Relaxed structures: InAs0.9375Sb0.0625/In0.5Al0.5As0.5Sb0.5 on GaSb(001)

Each layer is strained to the substrate's lattice, and an alloy is one quasirandom cell.

A superlattice of the two layers (Al12As35In36Sb13), relaxed in r2SCAN:
96
Lattice="8.6394 0 0 0 8.6394 0 0 0 36.6512" pbc="T T T"
In 0.014 0.015 0.826
In 8.621 4.301 0.779
In 4.327 4.382 0.757
In 4.302 8.591 0.752
As 2.163 4.319 2.28
As 6.467 4.336 2.307
As 2.18 8.637 2.322
As 6.458 8.624 2.297
In 2.189 2.169 3.817
In 6.45 2.157 3.804
In 2.156 6.467 3.83
In 6.481 6.483 3.846
As 8.636 2.162 5.285
As 4.322 2.163 5.368
As 0.003 6.478 5.36
As 4.315 6.475 5.362
In 0.002 0.033 6.836
In 0 4.288 6.842
In 4.321 4.322 6.893
In 4.318 8.637 6.885
As 2.138 0.025 8.384
As 6.503 0.024 8.38
As 2.138 4.295 8.39
As 6.503 4.296 8.387
In 2.068 6.483 9.864
In 6.575 6.481 9.86
In 2.155 2.157 9.954
In 6.488 2.158 9.95
As 0 2.16 11.489
As 4.323 2.152 11.475
Sb 4.324 6.488 11.477
As 8.638 6.48 11.487
In 8.633 0.003 13.018
In 0.006 4.318 13.02
In 4.333 0.092 13.108
In 4.318 4.228 13.079
As 2.139 0.016 14.568
As 6.509 0.023 14.605
As 2.154 4.304 14.574
As 6.49 4.297 14.564
In 2.147 2.153 16.103
In 6.498 2.18 16.135
In 2.187 6.487 16.076
In 6.461 6.461 16.079
As 4.307 2.146 17.643
As 0.005 6.399 17.579
As 0.02 2.242 17.65
As 4.324 6.499 17.654
Al 0.088 4.343 18.949
Al 4.253 4.317 18.907
Al 4.322 0.011 18.979
In 8.628 8.618 19.054
As 2.189 4.343 20.272
As 6.335 0.045 20.447
Sb 6.471 4.263 20.399
As 2.296 8.617 20.382
In 2.209 2.19 21.821
Al 6.429 2.047 21.878
In 2.269 6.447 21.898
In 6.37 6.554 22.028
Sb 8.566 2.105 23.422
Sb 4.396 2.228 23.549
As 4.278 6.426 23.62
Sb 0.043 6.528 23.574
Al 4.341 4.43 25.042
In 8.586 4.268 25.168
In 4.263 8.569 25.169
In 0.09 0.056 25.307
Sb 2.283 4.236 26.685
As 2.224 0.07 26.829
Sb 6.327 4.361 26.803
Sb 6.449 8.605 26.919
Al 2.32 2.074 28.238
Al 6.31 2.191 28.341
In 2.196 6.527 28.318
Al 6.445 6.446 28.459
Sb 0.029 2.248 29.634
As 8.571 6.405 29.749
As 4.28 2.133 29.78
As 4.39 6.503 29.866
Al 4.239 4.307 31.091
Al 4.333 0.015 31.189
Al 0.096 4.414 31.176
In 8.6 8.585 31.243
As 2.197 4.366 32.492
Sb 6.457 4.247 32.587
As 2.276 8.608 32.559
As 6.339 0.055 32.67
In 2.174 2.177 34.005
Al 6.448 2.058 34.1
In 2.292 6.474 34.123
In 6.341 6.536 34.218
Sb 8.57 2.134 35.67
Sb 4.374 2.167 35.711
Sb 0.024 6.498 35.746
As 4.288 6.484 35.838
